Relaxed structures: P2/c InNbO4(110) on Fm-3m PbSe(110)

2 cells of InNbO4(110) on 3 of PbSe(110), with [1-10] along [1-1-2]; the film is strained by +3.5% and −0.4% in the plane and −1.4% along its normal. The learned potential PET-MAD placed the film on the substrate, for up to three pairs of terminations. DFT then relaxed up to 6 Å on each side of the interface, with the rest of the substrate held and the rest of the film rigid, and the same atoms of each slab alone.

The interface (20 In, 20 Nb, 80 O, 33 Pb and 33 Se atoms), relaxed in r2SCAN+rVV10:
186
Lattice="4.3452 6.145 0 -8.6904 6.145 0 0 0 56" pbc="T T F"
Se -0.003 2.987 7.141
Se -4.348 9.132 7.141
Se -0.003 9.132 7.141
Pb 0.002 0.197 7.179
Pb -4.344 6.342 7.179
Pb 0.002 6.342 7.179
Pb -2.175 3.083 9.085
Pb 2.17 3.083 9.085
Se -6.516 6.138 9.109
Se -2.171 6.138 9.109
Se 2.174 6.138 9.109
Pb -2.175 9.228 9.085
Pb 0.001 0.026 11.492
Se 0.002 3.039 11.493
Pb -4.344 6.171 11.492
Pb 0.001 6.171 11.492
Se -4.343 9.184 11.493
Se 0.002 9.185 11.493
Pb -2.173 3.072 13.575
Pb 2.173 3.073 13.575
Se -6.518 6.145 13.575
Se -2.173 6.145 13.575
Se 2.173 6.145 13.575
Pb -2.173 9.217 13.575
Pb 0 0 15.747
Se -4.345 3.072 15.747
Se 0 3.072 15.747
Pb -4.345 6.145 15.747
Pb 0 6.145 15.747
Se -4.345 9.217 15.747
Pb -2.173 3.072 17.92
Pb 2.173 3.073 17.92
Se -6.518 6.145 17.92
Se -2.173 6.145 17.92
Se 2.173 6.145 17.92
Pb -2.173 9.217 17.92
Pb 0 0 20.093
Se -4.345 3.072 20.093
Se 0 3.072 20.093
Pb -4.345 6.145 20.093
Pb 0 6.145 20.093
Se -4.345 9.217 20.093
Pb -2.173 3.072 22.265
Pb 2.173 3.073 22.265
Se -6.518 6.145 22.265
Se -2.173 6.145 22.265
Se 2.173 6.145 22.265
Pb -2.173 9.217 22.265
Se 0.006 3.073 24.349
Pb 0.001 0.031 24.361
Pb -4.37 6.17 24.413
Pb -0.086 6.212 24.409
Se -4.314 9.186 24.391
Se -0.107 9.219 24.455
Se 2.243 6.158 26.52
Pb -2.085 3.22 26.617
Pb 2.149 3.067 26.689
Se -6.573 6.119 26.689
Se -2.151 6.19 26.703
Pb -2.32 9.199 26.685
Pb -0.098 0.28 28.419
Se -4.291 3.083 28.609
Se -0.017 3.067 28.605
Pb -0.014 6.266 28.613
Se -4.542 9.086 28.892
Pb -4.913 6.397 29.417
O -1.148 7.136 30.545
O -6.603 7.351 30.696
O -2.258 4.322 30.896
O 3.232 4.903 31.048
In -3.871 2.878 31.131
Nb -6.132 9.323 31.284
In -8.059 6.031 31.436
Nb -2.043 5.967 31.626
O -3.823 6.557 31.738
O 0.849 3.498 31.773
O 1.52 7.41 31.908
O -2.637 10.45 31.861
O -5.284 8.904 32.895
O -4.557 3.663 32.99
O -0.241 0.782 33.081
O -0.866 5.774 33.087
Nb 2.158 7.038 33.574
Nb -2.129 10.051 33.574
In 0.048 3.931 33.655
In -4.418 7.069 33.665
O -2.458 8.179 33.732
O 1.885 5.187 33.843
O -6.273 6.108 33.801
O -1.857 3.029 33.861
O -3.138 5.54 34.608
O -3.712 10.773 34.602
O 1.27 2.479 34.702
O 0.634 7.718 34.681
Nb -3.426 3.68 34.864
Nb -7.806 6.78 34.893
In -1.255 6.778 34.942
In -5.599 9.893 34.901
O -0.996 0.808 35.445
O -5.351 3.893 35.397
O -0.336 4.91 35.602
O -4.666 8.022 35.58
O -2.737 3.362 36.597
O -7.082 6.435 36.597
O 2.292 4.393 36.747
O -2.054 7.466 36.747
In -1.811 1.488 37.272
In -6.157 4.561 37.272
Nb 0.361 4.557 37.298
Nb -3.984 7.629 37.298
O 0.037 2.712 37.487
O -4.308 5.784 37.487
O 0.651 6.697 37.519
O -3.695 9.77 37.519
O -1.204 5.24 38.322
O -5.549 8.313 38.322
O 3.754 6.155 38.356
O -0.591 9.227 38.356
Nb -0.914 7.382 38.544
Nb -5.259 10.454 38.544
In -3.086 4.304 38.568
In -7.431 7.377 38.568
O 1.504 4.472 39.095
O -2.841 7.544 39.095
O -2.162 2.429 39.245
O -6.507 5.501 39.245
O -0.228 7.002 40.261
O -4.573 10.074 40.261
O 0.455 1.888 40.411
O -3.89 4.96 40.411
In 0.697 5.128 40.936
In -3.648 8.2 40.936
Nb -1.475 2.051 40.962
Nb -5.82 5.123 40.962
O -1.186 4.191 41.183
O 2.546 6.351 41.151
O -5.531 7.264 41.183
O -1.8 9.423 41.151
O -3.04 2.735 41.986
O 1.917 3.649 42.02
O -7.385 5.807 41.986
O -2.428 6.721 42.02
Nb -2.751 4.876 42.208
Nb -7.096 7.949 42.208
In -0.577 7.943 42.232
In -4.922 11.016 42.232
O -0.333 1.966 42.759
O -4.678 5.038 42.759
O 0.347 6.068 42.909
O -3.998 9.14 42.909
O -2.047 4.482 43.915
O -6.392 7.555 43.915
O 2.945 5.538 44.07
O -1.4 8.61 44.07
In -1.12 2.634 44.591
In -5.465 5.707 44.591
Nb 1.045 5.733 44.63
Nb -3.3 8.805 44.63
O 0.743 3.88 44.827
O -3.602 6.953 44.827
O 1.337 7.88 44.87
O -3.008 10.953 44.87
O 0.088 1.189 45.65
O -4.257 4.262 45.65
O -0.527 6.413 45.638
O -4.872 9.485 45.638
In -2.379 5.446 45.827
In -6.724 8.518 45.827
Nb -0.251 8.56 45.886
Nb -4.597 11.633 45.886
O 2.167 5.736 46.463
O -2.178 8.808 46.463
O -1.355 3.673 46.552
O -5.7 6.745 46.552
O 0.269 8.207 47.6
O -4.076 11.279 47.6
O 1.188 2.694 47.722
O -3.158 5.766 47.722
Nb -0.425 3.376 48.148
Nb -4.771 6.448 48.148
In 1.464 6.642 48.215
In -2.881 9.714 48.215
O 0.16 5.079 48.8
O -4.185 8.151 48.8
O -1.453 1.94 48.866
O -5.798 5.012 48.866

The strained slab of P2/c InNbO4(110) alone (20 In, 20 Nb and 80 O atoms), relaxed in r2SCAN+rVV10:
120
Lattice="4.3452 6.145 0 -8.6904 6.145 0 0 0 32" pbc="T T F"
O -2.528 4.353 6.942
O -6.873 7.426 6.942
O -0.927 7.497 6.87
O -5.272 10.57 6.87
In -3.848 2.8 7.522
In -8.193 5.872 7.522
Nb -1.949 6.059 7.59
Nb -6.295 9.132 7.59
O 0.783 3.662 8.023
O -3.562 6.734 8.023
O 1.695 7.385 8.148
O -2.65 10.458 8.148
O -1.031 5.764 9.19
O -5.376 8.837 9.19
O -0.205 0.635 9.287
O -4.551 3.707 9.287
In 0.002 3.993 9.919
Nb 2.211 7.028 9.864
In -4.343 7.065 9.919
Nb -2.134 10.101 9.864
O -1.857 3.027 10.111
O 1.869 5.182 10.1
O -6.202 6.1 10.111
O -2.476 8.255 10.1
O 1.214 2.48 10.932
O -3.131 5.553 10.932
O 0.623 7.7 10.885
O -3.722 10.773 10.885
Nb -3.431 3.699 11.118
Nb -7.777 6.771 11.118
In -1.271 6.799 11.152
In -5.617 9.872 11.152
O -0.986 0.82 11.68
O -5.331 3.893 11.68
O -0.342 4.95 11.838
O -4.687 8.022 11.838
O -2.738 3.368 12.844
O -7.083 6.44 12.844
O 2.291 4.399 12.994
O -2.055 7.471 12.994
In -1.812 1.494 13.519
In -6.158 4.566 13.519
Nb 0.36 4.562 13.545
Nb -3.985 7.635 13.545
O 0.036 2.717 13.734
O -4.31 5.789 13.734
O 0.649 6.702 13.766
O -3.696 9.775 13.766
O -1.205 5.246 14.569
O 3.753 6.16 14.603
O -5.55 8.318 14.569
O -0.593 9.232 14.603
In -3.087 4.309 14.815
In -7.432 7.382 14.815
Nb -0.915 7.387 14.791
Nb -5.261 10.46 14.791
O 1.503 4.477 15.342
O -2.843 7.55 15.342
O -2.163 2.434 15.492
O -6.508 5.506 15.492
O -0.229 7.007 16.508
O -4.575 10.079 16.508
O 0.454 1.893 16.658
O -3.891 4.965 16.658
Nb -1.476 2.056 17.209
Nb -5.821 5.129 17.209
In 0.696 5.133 17.184
In -3.649 8.205 17.184
O -1.187 4.197 17.43
O 2.544 6.356 17.398
O -5.532 7.269 17.43
O -1.801 9.428 17.398
O -3.041 2.74 18.233
O -7.387 5.812 18.233
O 1.916 3.654 18.267
O -2.429 6.727 18.267
Nb -2.752 4.881 18.455
In -0.578 7.948 18.48
Nb -7.097 7.954 18.455
In -4.923 11.021 18.48
O -0.334 1.971 19.006
O -4.679 5.044 19.006
O 0.346 6.073 19.156
O -3.999 9.146 19.156
O -2.048 4.488 20.163
O -6.393 7.56 20.163
O 2.944 5.543 20.317
O -1.401 8.615 20.317
In -1.121 2.639 20.838
In -5.466 5.712 20.838
Nb 1.044 5.738 20.877
Nb -3.302 8.811 20.877
O 0.742 3.885 21.074
O -3.603 6.958 21.074
O 1.336 7.885 21.118
O -3.009 10.958 21.118
O 0.087 1.194 21.897
O -4.258 4.267 21.897
O -0.528 6.418 21.885
O -4.873 9.49 21.885
In -2.38 5.451 22.074
In -6.726 8.524 22.074
Nb -0.253 8.565 22.134
Nb -4.598 11.638 22.134
O 2.166 5.741 22.71
O -2.179 8.814 22.71
O -1.356 3.678 22.799
O -5.702 6.751 22.799
O 0.268 8.212 23.847
O -4.078 11.284 23.847
O 1.186 2.699 23.969
O -3.159 5.771 23.969
Nb -0.427 3.381 24.395
Nb -4.772 6.454 24.395
In 1.462 6.647 24.462
In -2.883 9.72 24.462
O 0.159 5.084 25.047
O -4.186 8.156 25.047
O -1.454 1.945 25.113
O -5.799 5.018 25.113
